Relaxed structures: Pnma Pt3Ge2(100) on Cmmm Ta5B6(010)

1 cell of Pt3Ge2(100) on 5 of Ta5B6(010), with [001] along [201]; the film is strained by +3.4% and −4.3% in the plane and +1.4% along its normal. The learned potential PET-MAD placed the film on the substrate, for up to three pairs of terminations. DFT then relaxed up to 6 Å on each side of the interface, with the rest of the substrate held and the rest of the film rigid, and the same atoms of each slab alone.

The interface (60 B, 16 Ge, 24 Pt and 50 Ta atoms), relaxed in r2SCAN+rVV10:
150
Lattice="-6.28 3.2814 0 -3.14 -6.5629 0 0 0 48" pbc="T T F"
B -3.137 -4.926 7.137
B -6.277 -1.644 7.137
B -3.137 -1.645 7.137
B -6.277 1.637 7.137
B -3.137 1.637 7.137
Ta -7.847 -3.285 7.515
Ta -4.707 -3.285 7.515
Ta -7.847 -0.004 7.515
Ta -4.707 -0.004 7.515
Ta -1.567 -0.004 7.515
Ta -3.139 -4.925 9.416
Ta -6.279 -1.644 9.416
Ta -3.139 -1.644 9.416
Ta -6.279 1.637 9.416
Ta -3.139 1.637 9.416
B -7.85 -3.284 10.095
B -4.71 -3.284 10.095
B -7.85 -0.003 10.095
B -4.71 -0.003 10.095
B -1.57 -0.003 10.095
B -6.28 -3.284 11.176
B -3.14 -3.284 11.176
B -6.28 -0.002 11.176
B -3.14 -0.002 11.176
B -6.28 3.279 11.176
Ta -4.71 -4.924 11.895
Ta -7.85 -1.643 11.895
Ta -4.71 -1.643 11.895
Ta -1.57 -1.643 11.895
Ta -4.71 1.639 11.895
Ta -6.28 -3.281 13.698
Ta -3.14 -3.281 13.698
Ta -6.28 0 13.698
Ta -3.14 0 13.698
Ta 0 0 13.698
B -4.71 -4.922 14.416
B -7.85 -1.641 14.416
B -4.71 -1.641 14.416
B -1.57 -1.641 14.416
B -4.71 1.641 14.416
B -3.14 -4.922 15.389
B -6.28 -1.641 15.389
B -3.14 -1.641 15.389
B -6.28 1.641 15.389
B -3.14 1.641 15.389
Ta -7.85 -3.281 16.284
Ta -4.71 -3.281 16.284
Ta -1.57 -3.281 16.284
Ta -4.71 0 16.284
Ta -1.57 0 16.284
B -3.14 -4.922 17.18
B -6.28 -1.641 17.18
B -3.14 -1.641 17.18
B -6.28 1.641 17.18
B -3.14 1.641 17.18
B -4.71 -4.922 18.153
B -7.85 -1.641 18.153
B -4.71 -1.641 18.153
B -1.57 -1.641 18.153
B -4.71 1.641 18.153
Ta -6.28 -3.281 18.871
Ta -3.14 -3.281 18.871
Ta -6.28 0 18.871
Ta -3.14 0 18.871
Ta 0 0 18.871
Ta -4.71 -4.922 20.676
Ta -7.85 -1.641 20.676
Ta -4.71 -1.641 20.676
Ta -1.57 -1.641 20.676
Ta -4.71 1.641 20.676
B -6.28 -3.281 21.405
B -3.14 -3.281 21.405
B -6.28 0 21.405
B -3.14 0 21.405
B 0 0 21.405
B -7.85 -3.281 22.464
B -4.71 -3.281 22.464
B -1.57 -3.281 22.464
B -4.71 0 22.464
B -1.57 0 22.464
Ta -3.14 -4.922 23.194
Ta -6.28 -1.641 23.194
Ta -3.14 -1.641 23.194
Ta -6.28 1.641 23.194
Ta -3.14 1.641 23.194
Ta -7.849 -3.29 24.991
Ta -4.709 -3.273 25.031
Ta -7.843 0.005 25.005
Ta -4.711 -0.021 25.03
Ta -1.575 0.008 25.013
B -3.134 -4.92 25.723
B -6.283 1.646 25.736
B -3.149 1.641 25.75
B -6.274 -1.664 25.765
B -3.139 -1.636 25.801
B -4.708 -4.91 26.705
B -7.841 -1.652 26.676
B -1.56 -1.636 26.741
B -4.73 1.624 26.705
B -4.711 -1.646 26.822
Ta -9.401 -3.271 27.556
Ta -6.335 -3.313 27.63
Ta -3.111 -3.313 27.581
Ta -6.291 -0.025 27.587
Ta -3.128 0.052 27.592
B -4.675 -4.975 28.437
B -7.933 -1.639 28.376
B -4.713 1.608 28.438
B -1.51 -1.623 28.461
B -4.712 -1.652 28.633
Pt -4.635 -3.565 29.909
Pt -6.218 1.554 29.889
Pt -6.682 -1.559 30.002
Pt -2.978 -1.357 29.998
Ge -2.43 0.948 30.998
Ge -8.339 -3.078 31.098
Ge -1.824 -3.171 31.338
Ge -4.868 -0.954 31.509
Pt -3.566 -4.714 32.226
Pt -4.549 1.361 32.236
Pt -1.091 -0.882 32.328
Pt -6.047 -3.041 32.391
Pt -1.643 -3.115 33.882
Pt -5.113 -0.939 33.945
Ge -2.666 -0.606 34.325
Ge -4.168 -3.364 34.366
Ge -7.388 -2.222 34.424
Ge -5.809 1.503 34.5
Pt -6.359 -4.614 34.636
Pt -3.647 -5.939 34.669
Pt -2.529 -4.018 36.349
Pt -5.621 -2.423 36.316
Pt -1.293 -1.505 36.339
Pt -4.409 0.103 36.321
Ge -3.465 -6.056 37.435
Ge -6.591 -4.436 37.382
Ge -6.593 -0.34 37.527
Ge -3.468 -1.945 37.571
Pt -4.415 -3.936 38.603
Pt -7.523 -2.349 38.574
Pt -2.536 0.063 38.593
Pt -5.66 1.654 38.589
Pt -3.715 -1.804 40.291
Pt -6.329 -0.491 40.272
Ge -2.57 -4.217 40.446
Ge -1.187 -1.359 40.451
Ge -5.904 -3.047 40.619
Ge -4.143 0.758 40.615
Pt -4.753 -5.406 40.917
Pt -8.428 -3.449 40.911

The strained slab of Pnma Pt3Ge2(100) alone (16 Ge and 24 Pt atoms), relaxed in r2SCAN+rVV10:
40
Lattice="-6.28 3.2814 0 -3.14 -6.5629 0 0 0 24" pbc="T T F"
Pt -7.238 -1.551 6.734
Pt -5.996 0.881 6.733
Pt -4.076 -3.196 6.789
Pt -2.843 -0.771 6.793
Ge -8.182 -3.619 7.412
Ge -5.037 -5.261 7.519
Ge -1.877 -2.815 7.731
Ge -5.057 -1.144 7.701
Pt -2.9 -4.864 8.834
Pt -6.066 -3.177 8.83
Pt -4.044 0.914 8.814
Pt -0.876 -0.777 8.851
Pt -5.213 -1.048 10.319
Pt -1.708 -2.917 10.35
Ge -4.184 -3.447 10.679
Ge -2.751 -0.506 10.684
Ge -7.465 -2.148 10.796
Ge -5.748 1.476 10.801
Pt -3.664 -5.966 11.206
Pt -6.396 -4.561 11.181
Pt -5.639 -2.435 12.721
Pt -1.311 -1.517 12.744
Pt -4.428 0.091 12.726
Pt -2.547 -4.03 12.754
Ge -3.483 -6.068 13.84
Ge -6.61 -4.448 13.787
Ge -6.612 -0.352 13.932
Ge -3.486 -1.957 13.976
Pt -4.433 -3.948 15.008
Pt -7.542 -2.361 14.979
Pt -2.555 0.051 14.998
Pt -5.678 1.642 14.994
Pt -3.733 -1.816 16.697
Pt -6.347 -0.503 16.677
Ge -2.589 -4.229 16.851
Ge -1.205 -1.371 16.857
Ge -5.922 -3.059 17.024
Ge -4.162 0.746 17.021
Pt -4.772 -5.418 17.322
Pt -8.446 -3.461 17.316

The interface (60 B, 16 Ge, 24 Pt and 50 Ta atoms), relaxed in r2SCAN+rVV10:
150
Lattice="-6.28 3.2814 0 -3.14 -6.5629 0 0 0 48" pbc="T T F"
B -9.415 -3.283 7.179
B -6.275 -3.283 7.179
B -3.135 -3.283 7.179
B -6.275 -0.001 7.179
B -3.135 -0.001 7.179
Ta -4.705 -4.924 7.559
Ta -7.845 -1.642 7.559
Ta -4.705 -1.642 7.559
Ta -1.565 -1.642 7.559
Ta -4.705 1.639 7.559
Ta -6.278 -3.282 9.456
Ta -3.138 -3.282 9.456
Ta -6.278 -0.001 9.456
Ta -3.138 -0.001 9.456
Ta -6.278 3.281 9.456
B -4.709 -4.923 10.115
B -7.849 -1.642 10.115
B -4.709 -1.642 10.115
B -1.569 -1.642 10.115
B -4.709 1.64 10.115
B -3.14 -4.923 11.125
B -6.28 -1.642 11.125
B -3.14 -1.642 11.125
B -6.28 1.64 11.125
B -3.14 1.64 11.125
Ta -7.85 -3.281 12.004
Ta -4.71 -3.281 12.004
Ta -1.57 -3.281 12.004
Ta -4.71 0 12.004
Ta -1.57 0 12.004
B -3.14 -4.922 12.899
B -6.28 -1.641 12.899
B -3.14 -1.641 12.899
B -6.28 1.641 12.899
B -3.14 1.641 12.899
B -4.71 -4.922 13.872
B -7.85 -1.641 13.872
B -4.71 -1.641 13.872
B -1.57 -1.641 13.872
B -4.71 1.641 13.872
Ta -6.28 -3.281 14.59
Ta -3.14 -3.281 14.59
Ta -6.28 0 14.59
Ta -3.14 0 14.59
Ta 0 0 14.59
Ta -4.71 -4.922 16.395
Ta -7.85 -1.641 16.395
Ta -4.71 -1.641 16.395
Ta -1.57 -1.641 16.395
Ta -4.71 1.641 16.395
B -6.28 -3.281 17.125
B -3.14 -3.281 17.125
B -6.28 0 17.125
B -3.14 0 17.125
B 0 0 17.125
B -7.85 -3.281 18.184
B -4.71 -3.281 18.184
B -1.57 -3.281 18.184
B -4.71 0 18.184
B -1.57 0 18.184
Ta -3.14 -4.922 18.913
Ta -6.28 -1.641 18.913
Ta -3.14 -1.641 18.913
Ta -6.28 1.641 18.913
Ta -3.14 1.641 18.913
Ta -7.85 -3.281 20.718
Ta -4.71 -3.281 20.718
Ta -1.57 -3.281 20.718
Ta -4.71 0 20.718
Ta -1.57 0 20.718
B -3.14 -4.922 21.436
B -6.28 -1.641 21.436
B -3.14 -1.641 21.436
B -6.28 1.641 21.436
B -3.14 1.641 21.436
B -4.71 -4.922 22.409
B -7.85 -1.641 22.409
B -4.71 -1.641 22.409
B -1.57 -1.641 22.409
B -4.71 1.641 22.409
Ta -6.278 -3.282 23.288
Ta -3.141 -3.279 23.283
Ta -6.272 -0.003 23.293
Ta -3.14 -0.001 23.295
Ta -0.004 -0.001 23.294
B -4.712 -4.919 24.201
B -7.851 -1.65 24.185
B -4.705 -1.635 24.207
B -1.572 -1.631 24.196
B -4.708 1.629 24.205
B -6.28 -4.918 25.202
B -3.147 -4.915 25.208
B -6.276 -1.648 25.201
B -3.129 -1.64 25.219
B -6.277 1.635 25.197
Ta -7.84 -0.012 25.831
Ta -7.874 -3.281 25.863
Ta -4.712 -3.262 25.882
Ta -4.692 -0.014 25.924
Ta -1.567 0.009 25.9
Ta -6.27 -4.857 27.737
Ta -3.127 -4.909 27.741
Ta -6.273 1.588 27.696
Ta -6.333 -1.674 27.771
Ta -3.089 -1.684 27.787
B -1.592 -3.311 28.095
B -4.692 -3.301 28.244
B -7.881 -3.303 28.259
B -1.546 -0.004 28.299
B -4.721 -0.008 28.484
Pt -4.761 -1.986 29.934
Pt -6.295 3.133 29.872
Pt -6.959 0.203 30.018
Pt -3.105 0.252 29.977
Ge -5.714 -4.004 31.022
Ge -8.451 -1.539 31.093
Ge -2.017 -1.504 31.356
Ge -5.028 0.547 31.466
Pt -4.376 -5.799 32.26
Pt -7.89 -3.709 32.267
Pt -3.639 -3.148 32.274
Pt -6.208 -1.523 32.332
Pt -2.203 -1.309 33.865
Pt -4.875 0.303 33.943
Ge -7.419 -0.296 34.265
Ge -2.694 1.341 34.388
Ge -6.109 2.618 34.404
Ge -4.537 -2.207 34.496
Pt -3.386 -4.684 34.629
Pt -6.981 -2.799 34.692
Pt -2.673 -2.548 36.3
Pt -5.861 -0.862 36.333
Pt -1.462 -0.023 36.304
Pt -4.625 1.651 36.322
Ge -3.644 -4.562 37.366
Ge -6.797 -2.9 37.419
Ge -3.646 -0.466 37.511
Ge -6.8 1.211 37.555
Pt -5.852 -5.034 38.573
Pt -9.009 -3.344 38.577
Pt -4.576 -2.475 38.558
Pt -7.747 -0.781 38.587
Pt -3.381 -0.616 40.256
Pt -7.047 1.351 40.275
Ge -5.903 -1.061 40.43
Ge -4.519 1.797 40.435
Ge -4.336 -5.931 40.599
Ge -2.956 -3.173 40.603
Pt -5.48 -3.575 40.895
Pt -8.086 -2.25 40.901

The interface (60 B, 16 Ge, 24 Pt and 50 Ta atoms), relaxed in r2SCAN+rVV10:
150
Lattice="-6.28 3.2814 0 -3.14 -6.5629 0 0 0 48" pbc="T T F"
B -3.137 -4.926 7.28
B -6.277 -1.644 7.28
B -3.137 -1.645 7.28
B -6.277 1.637 7.28
B -3.137 1.637 7.28
Ta -7.847 -3.285 7.659
Ta -4.707 -3.285 7.659
Ta -7.847 -0.004 7.659
Ta -4.707 -0.004 7.659
Ta -1.567 -0.004 7.659
Ta -3.139 -4.925 9.56
Ta -6.279 -1.644 9.56
Ta -3.139 -1.644 9.56
Ta -6.279 1.637 9.56
Ta -3.139 1.637 9.56
B -7.85 -3.284 10.239
B -4.71 -3.284 10.239
B -7.85 -0.003 10.239
B -4.71 -0.003 10.239
B -1.57 -0.003 10.239
B -6.28 -3.284 11.319
B -3.14 -3.284 11.319
B -6.28 -0.002 11.319
B -3.14 -0.002 11.319
B -6.28 3.279 11.319
Ta -4.71 -4.924 12.038
Ta -7.85 -1.643 12.038
Ta -4.71 -1.643 12.038
Ta -1.57 -1.643 12.038
Ta -4.71 1.639 12.038
Ta -6.28 -3.281 13.841
Ta -3.14 -3.281 13.841
Ta -6.28 0 13.841
Ta -3.14 0 13.841
Ta 0 0 13.841
B -4.71 -4.922 14.559
B -7.85 -1.641 14.559
B -4.71 -1.641 14.559
B -1.57 -1.641 14.559
B -4.71 1.641 14.559
B -3.14 -4.922 15.532
B -6.28 -1.641 15.532
B -3.14 -1.641 15.532
B -6.28 1.641 15.532
B -3.14 1.641 15.532
Ta -7.85 -3.281 16.428
Ta -4.71 -3.281 16.428
Ta -1.57 -3.281 16.428
Ta -4.71 0 16.428
Ta -1.57 0 16.428
B -3.14 -4.922 17.323
B -6.28 -1.641 17.323
B -3.14 -1.641 17.323
B -6.28 1.641 17.323
B -3.14 1.641 17.323
B -4.71 -4.922 18.296
B -7.85 -1.641 18.296
B -4.71 -1.641 18.296
B -1.57 -1.641 18.296
B -4.71 1.641 18.296
Ta -6.28 -3.281 19.014
Ta -3.14 -3.281 19.014
Ta -6.28 0 19.014
Ta -3.14 0 19.014
Ta 0 0 19.014
Ta -4.71 -4.922 20.819
Ta -7.85 -1.641 20.819
Ta -4.71 -1.641 20.819
Ta -1.57 -1.641 20.819
Ta -4.71 1.641 20.819
B -6.28 -3.281 21.548
B -3.14 -3.281 21.548
B -6.28 0 21.548
B -3.14 0 21.548
B 0 0 21.548
B -7.85 -3.281 22.608
B -4.71 -3.281 22.608
B -1.57 -3.281 22.608
B -4.71 0 22.608
B -1.57 0 22.608
Ta -3.14 -4.922 23.337
Ta -6.28 -1.641 23.337
Ta -3.14 -1.641 23.337
Ta -6.28 1.641 23.337
Ta -3.14 1.641 23.337
Ta -7.844 -3.286 25.135
Ta -7.833 0.017 25.136
Ta -4.708 -3.28 25.169
Ta -4.713 -0.005 25.152
Ta -1.561 0.008 25.168
B -3.131 -4.912 25.883
B -6.274 -1.646 25.872
B -3.132 -1.626 25.906
B -3.14 1.631 25.908
B -6.272 1.656 25.887
B -7.839 -1.642 26.812
B -4.706 -4.916 26.905
B -4.709 -1.637 26.899
B -1.551 -1.633 26.895
B -4.706 1.644 26.858
Ta -9.404 -3.273 27.716
Ta -6.302 -3.273 27.743
Ta -3.089 -3.261 27.689
Ta -6.279 -0.023 27.692
Ta -3.158 -0.015 27.741
B -7.936 -1.66 28.509
B -4.655 -4.946 28.63
B -1.557 -1.602 28.637
B -4.651 1.714 28.573
B -4.704 -1.614 28.655
Pt -4.498 -3.312 30.027
Pt -6.032 1.457 30.147
Pt -6.722 -1.552 30.154
Pt -1.84 0.179 30.233
Ge -2.023 -2.957 30.254
Ge -6.673 -4.455 30.443
Ge -4.268 -0.595 30.599
Ge -8.907 -2.609 31.005
Pt -2.842 -1.881 32.305
Pt -4.128 -4.55 32.455
Pt -7.043 -3.07 32.536
Pt -5.936 -0.363 32.515
Ge -1.831 0.006 33.536
Ge -8.155 -0.773 33.612
Ge -5.004 1.621 33.592
Ge -4.916 -2.428 33.676
Pt -5.922 -4.491 34.736
Pt -9.056 -2.796 34.715
Pt -3.981 -0.419 34.712
Pt -7.201 1.257 34.684
Pt -1.985 -3.983 36.298
Pt -4.831 -2.517 36.26
Ge -7.274 -3.108 36.658
Ge -2.571 -1.476 36.749
Ge -5.824 -0.11 36.658
Ge -4.244 -5.022 36.758
Pt -3.536 0.927 37.11
Pt -6.427 2.416 37.147
Pt -5.605 -3.632 38.633
Pt -4.443 -1.165 38.62
Pt -8.654 -2.066 38.659
Pt -7.483 0.412 38.67
Ge -3.417 0.861 39.752
Ge -6.529 2.477 39.831
Ge -3.409 -3.251 39.906
Ge -6.541 -1.613 40.043
Pt -4.373 -5.288 40.709
Pt -2.481 -1.195 40.698
Pt -7.474 -3.678 40.789
Pt -5.562 0.429 40.784

The strained slab of Pnma Pt3Ge2(100) alone (16 Ge and 24 Pt atoms), relaxed in r2SCAN+rVV10:
40
Lattice="-6.28 3.2814 0 -3.14 -6.5629 0 0 0 24" pbc="T T F"
Ge -2.839 -4.542 6.586
Ge -6.91 -4.304 6.646
Pt -6.728 -1.341 6.781
Pt -4.811 -3.33 7.141
Ge -4.2 -1.011 7.051
Ge -7.055 0.991 7.287
Pt -5.85 3.044 7.466
Pt -2.382 0.458 7.575
Pt -2.594 -1.902 8.97
Pt -5.607 -0.156 9.043
Pt -3.555 -4.604 9.14
Pt -6.824 -2.795 9.182
Ge -1.603 0.048 10.088
Ge -4.693 1.774 10.102
Ge -4.662 -2.496 10.269
Ge -7.786 -0.738 10.299
Pt -5.678 -4.48 11.341
Pt -3.771 -0.394 11.313
Pt -6.863 1.287 11.334
Pt -8.8 -2.801 11.376
Pt -4.549 -2.507 12.869
Pt -7.984 -0.691 12.907
Ge -6.993 -3.097 13.267
Ge -5.543 -0.1 13.267
Ge -3.963 -5.012 13.367
Ge -2.29 -1.466 13.358
Pt -3.254 0.937 13.719
Pt -6.146 2.426 13.756
Pt -5.324 -3.621 15.242
Pt -4.161 -1.155 15.229
Pt -8.372 -2.056 15.268
Pt -7.201 0.422 15.279
Ge -3.135 0.871 16.361
Ge -6.247 2.487 16.44
Ge -3.128 -3.241 16.514
Ge -6.259 -1.603 16.652
Pt -4.092 -5.277 17.318
Pt -2.199 -1.185 17.307
Pt -7.192 -3.668 17.398
Pt -5.28 0.44 17.393
